Relaxed point defects in TbPdGa (Pnma)

Each is one defect in a periodic cell, named by the atoms that it adds and removes. Nearby atoms may have rearranged, and its site needn't be the most stable one. Unless it was free, the lattice is the bulk crystal's, which may come from another functional.

One interstitial H atom (Ga8HPd8Tb8), relaxed in r2SCAN with the lattice free:
25
Lattice="7.0026 4.4359 0.0764 -14.0052 -0.0001 -0.1528 -6.9176 -8.8718 7.5315" pbc="T T T"
Ga -4.776 3.33 0.46
Ga 2.275 3.33 0.625
Pd -1.952 3.33 0.656
Pd 4.992 3.33 0.779
Tb -6.861 1.1 1.432
Tb 0.142 1.125 1.508
Tb 3.648 1.054 2.344
Tb -3.354 1.171 2.267
Pd -12.482 -1.106 2.942
H -10.722 -1.106 3.048
Pd -5.435 -1.106 3.018
Ga -8.194 -1.106 3.128
Ga -1.119 -1.105 3.171
Ga -12.725 -3.346 4.253
Ga -5.723 -3.301 4.33
Pd -8.448 -3.326 4.435
Pd -1.446 -3.32 4.512
Tb -17.541 -5.541 5.179
Tb -10.526 -5.541 5.17
Tb -14.086 -5.541 5.929
Tb -7.042 -5.541 5.991
Pd -18.928 -7.752 6.661
Pd -11.925 -7.766 6.737
Ga -16.186 -7.764 6.85
Ga -9.183 -7.754 6.927
